Relaxed point defects in TiW3 (Fm-3m)

Each is one defect in a periodic cell, named by the atoms that it adds and removes. Nearby atoms may have rearranged, and its site needn't be the most stable one. Unless it was free, the lattice is the bulk crystal's, which may come from another functional.

One W vacancy (Ti16W47), relaxed in r2SCAN:
63
Lattice="-6.3196 6.3196 -6.3196 6.3196 6.3196 -6.3196 6.3196 -6.3196 -6.3196" pbc="T T T"
W 4.75 4.75 -17.373
W 3.158 3.158 -15.787
Ti 6.314 3.157 -15.793
Ti 3.157 6.314 -15.793
W 6.314 6.314 -15.793
W 4.73 1.574 -14.209
W 1.574 4.73 -14.209
W 4.726 4.726 -14.205
W 9.492 0.002 -12.638
Ti 0.08 0.08 -12.559
Ti 3.08 3.08 -12.559
W 6.307 3.158 -12.638
W 3.158 6.307 -12.638
Ti 6.314 6.314 -12.636
W 0.002 9.492 -12.638
W 4.73 -1.57 -11.065
W 4.756 1.58 -11.059
W 7.9 1.58 -11.059
W 11.043 1.58 -11.059
W -1.57 4.73 -11.065
W 4.73 4.73 -11.053
W 1.58 4.756 -11.059
W 1.58 7.9 -11.059
W 1.58 11.043 -11.059
Ti 3.08 0.08 -9.559
Ti 0.08 3.08 -9.559
Ti 6.314 -3.154 -9.482
W 3.158 -3.147 -9.481
W 6.307 0.002 -9.481
W -3.147 3.158 -9.481
W 3.166 3.166 -9.474
Ti 6.323 3.166 -9.474
Ti -3.154 6.314 -9.482
W 0.002 6.307 -9.481
Ti 3.166 6.323 -9.474
W 4.75 -4.734 -7.89
W 1.574 -1.57 -7.909
W 4.726 -1.566 -7.914
W -1.57 1.574 -7.909
W 1.58 1.58 -7.883
W 4.73 1.586 -7.909
W 7.9 1.58 -7.9
W -4.734 4.75 -7.89
W -1.566 4.726 -7.914
W 1.586 4.73 -7.909
W 4.754 4.754 -7.885
W 1.58 7.9 -7.9
Ti 3.157 -3.154 -6.326
W 6.314 -3.154 -6.325
W 3.158 0.002 -6.332
Ti 6.314 0.003 -6.326
Ti -3.154 3.157 -6.326
W 0.002 3.158 -6.332
Ti 3.166 3.166 -6.317
W -3.154 6.314 -6.325
Ti 0.003 6.314 -6.326
W 1.58 -1.58 -4.74
W -1.58 1.58 -4.74
W 1.58 1.58 -4.74
W 4.74 1.58 -4.74
W 1.58 4.74 -4.74
W 0.002 0.002 -3.147
W 1.58 1.58 -1.596

One Ti vacancy (Ti15W48), relaxed in r2SCAN:
63
Lattice="-6.3196 6.3196 -6.3196 6.3196 6.3196 -6.3196 6.3196 -6.3196 -6.3196" pbc="T T T"
W 4.735 4.735 -14.227
Ti 3.15 3.15 -12.639
W 6.32 3.16 -12.639
W 3.16 6.32 -12.639
W 1.532 1.532 -11.107
W 4.732 1.585 -11.054
W 7.907 1.585 -11.054
W 1.585 4.732 -11.054
W 4.735 4.735 -11.052
W 1.585 7.907 -11.054
W 0 0 -9.468
Ti 3.15 0 -9.489
W 6.32 0 -9.479
Ti 9.489 0 -9.489
Ti 0 3.15 -9.489
W 3.16 3.16 -9.479
Ti 6.32 3.169 -9.47
W 0 6.32 -9.479
Ti 3.169 6.32 -9.47
Ti 0 9.489 -9.489
W 1.585 -1.585 -7.907
W 4.735 -1.588 -7.904
W 7.904 -1.588 -7.904
W -1.585 1.585 -7.907
W 1.585 1.585 -7.907
W 4.735 1.588 -7.904
W 7.904 1.588 -7.904
W -1.588 4.735 -7.904
W 1.588 4.735 -7.904
W 4.787 4.787 -7.852
W -1.588 7.904 -7.904
W 1.588 7.904 -7.904
Ti 3.169 -3.169 -6.32
W 6.32 -3.149 -6.32
Ti 0 0 -6.32
W 3.16 0 -6.32
Ti 6.32 0 -6.32
W 6.32 3.149 -6.32
Ti -3.169 3.169 -6.32
W 0 3.16 -6.32
Ti 3.169 3.169 -6.32
W -3.149 6.32 -6.32
Ti 0 6.32 -6.32
W 3.149 6.32 -6.32
W 4.787 -4.787 -4.787
W -4.787 4.787 -4.787
W 4.787 4.787 -4.787
W 1.585 -1.585 -4.732
W 4.735 -1.588 -4.735
W -1.585 1.585 -4.732
W 1.585 1.585 -4.732
W 4.735 1.588 -4.735
W -1.588 4.735 -4.735
W 1.588 4.735 -4.735
W 3.16 -3.16 -3.16
W 0 0 -3.171
Ti 3.15 0 -3.15
W -3.16 3.16 -3.16
Ti 0 3.15 -3.15
W 3.16 3.16 -3.16
W 1.532 -1.532 -1.532
W -1.532 1.532 -1.532
W 1.532 1.532 -1.532
